Relaxed crystal structures

Ca3Ag2Sn2P4 (P-3m1), relaxed in r2SCAN+rVV10:
{"group": "P-3m1", "cell": {"a": 4.188, "c": 16.961}, "sites": [["Ca", "1a", 0, 0, 0], ["Ca", "2c", 0, 0, 0.2317], ["Ag", "2d", "1/3", "2/3", 0.1171], ["Sn", "2d", "1/3", "2/3", 0.5876], ["P", "2d", "1/3", "2/3", 0.3331], ["P", "2d", "1/3", "2/3", 0.8855]]}

Rb5AgP2 (P63/mmc), relaxed in r2SCAN+rVV10:
{"group": "P6_3/mmc", "cell": {"a": 5.875, "c": 19.234}, "sites": [["Rb", "2d", "2/3", "1/3", 0.25], ["Rb", "4e", 0, 0, 0.1448], ["Rb", "4f", "1/3", "2/3", 0.9501], ["Ag", "2c", "1/3", "2/3", 0.25], ["P", "4f", "1/3", "2/3", 0.1244]]}

Cs5AgP2 (P63/mmc), relaxed in r2SCAN+rVV10:
{"group": "P6_3/mmc", "cell": {"a": 6.119, "c": 19.657}, "sites": [["Cs", "2d", "2/3", "1/3", 0.25], ["Cs", "4e", 0, 0, 0.1467], ["Cs", "4f", "1/3", "2/3", 0.95], ["Ag", "2c", "1/3", "2/3", 0.25], ["P", "4f", "1/3", "2/3", 0.1267]]}

Cs3Rb2AgP2 (P63/mmc), relaxed in r2SCAN+rVV10:
{"group": "P6_3/mmc", "cell": {"a": 6.087, "c": 19.108}, "sites": [["Cs", "2d", "2/3", "1/3", 0.25], ["Cs", "4e", 0, 0, 0.1438], ["Rb", "4f", "1/3", "2/3", 0.9503], ["Ag", "2c", "1/3", "2/3", 0.25], ["P", "4f", "1/3", "2/3", 0.123]]}

Rb13Ag2P5 (P63/mmc), relaxed in r2SCAN+rVV10:
{"group": "P6_3/mmc", "cell": {"a": 5.878, "c": 48.987}, "sites": [["Rb", "2b", 0, 0, 0.25], ["Rb", "4f", "1/3", "2/3", 0.1779], ["Rb", "4f", "1/3", "2/3", 0.0989], ["Rb", "4e", 0, 0, 0.0566], ["Rb", "4e", 0, 0, 0.139], ["Rb", "4f", "1/3", "2/3", 0.0198], ["Rb", "4f", "2/3", "1/3", 0.2146], ["Ag", "4f", "2/3", "1/3", 0.0979], ["P", "2c", "1/3", "2/3", 0.25], ["P", "4f", "2/3", "1/3", 0.0487], ["P", "4f", "2/3", "1/3", 0.1472]]}

K13Ag2P5 (P63/mmc), relaxed in r2SCAN+rVV10:
{"group": "P6_3/mmc", "cell": {"a": 5.621, "c": 47.52}, "sites": [["K", "2b", 0, 0, 0.25], ["K", "4f", "1/3", "2/3", 0.179], ["K", "4f", "1/3", "2/3", 0.0996], ["K", "4e", 0, 0, 0.0558], ["K", "4e", 0, 0, 0.1408], ["K", "4f", "1/3", "2/3", 0.0199], ["K", "4f", "2/3", "1/3", 0.2153], ["Ag", "4f", "2/3", "1/3", 0.0982], ["P", "2c", "1/3", "2/3", 0.25], ["P", "4f", "2/3", "1/3", 0.0477], ["P", "4f", "2/3", "1/3", 0.1489]]}

Cs2Rb11Ag2P5 (P63/mmc), relaxed in r2SCAN+rVV10:
{"group": "P6_3/mmc", "cell": {"a": 5.923, "c": 48.98}, "sites": [["Rb", "2b", 0, 0, 0.25], ["Rb", "4f", "1/3", "2/3", 0.1783], ["Cs", "4f", "1/3", "2/3", 0.099], ["Rb", "4e", 0, 0, 0.0562], ["Rb", "4e", 0, 0, 0.1395], ["Rb", "4f", "1/3", "2/3", 0.0196], ["Rb", "4f", "2/3", "1/3", 0.2146], ["Ag", "4f", "2/3", "1/3", 0.0979], ["P", "2c", "1/3", "2/3", 0.25], ["P", "4f", "2/3", "1/3", 0.0485], ["P", "4f", "2/3", "1/3", 0.1475]]}

Rb13Ag2P5 (Cmcm), relaxed in r2SCAN+rVV10:
{"group": "Cmcm", "cell": {"a": 5.875, "b": 10.217, "c": 48.839}, "sites": [["Rb", "4c", 0, 0.0567, 0.25], ["Rb", "8f", 0, 0.3901, 0.1777], ["Rb", "8f", 0, 0.364, 0.0989], ["Rb", "8f", 0, 0.004, 0.0564], ["Rb", "8f", 0, 0.0529, 0.1389], ["Rb", "8f", 0, 0.3336, 0.0199], ["Rb", "8f", 0, 0.7232, 0.2145], ["Ag", "8f", 0, 0.6954, 0.0978], ["P", "4c", 0, 0.3899, 0.25], ["P", "8f", 0, 0.6679, 0.0487], ["P", "8f", 0, 0.7231, 0.147]]}

Rb13Ag2P5 (P-3m1), relaxed in r2SCAN+rVV10:
{"group": "P-3m1", "cell": {"a": 5.814, "c": 22.958}, "sites": [["P", "1a", 0, 0, 0], ["P", "2d", "1/3", "2/3", 0.1974], ["P", "2d", "1/3", "2/3", 0.4085], ["Ag", "2d", "1/3", "2/3", 0.303], ["Rb", "2d", "1/3", "2/3", 0.051], ["Rb", "2c", 0, 0, 0.1629], ["Rb", "2d", "2/3", "1/3", 0.1019], ["Rb", "2d", "2/3", "1/3", 0.2611], ["Rb", "2c", 0, 0, 0.3424], ["Rb", "2d", "2/3", "1/3", 0.4402], ["Rb", "1b", 0, 0, 0.5]]}
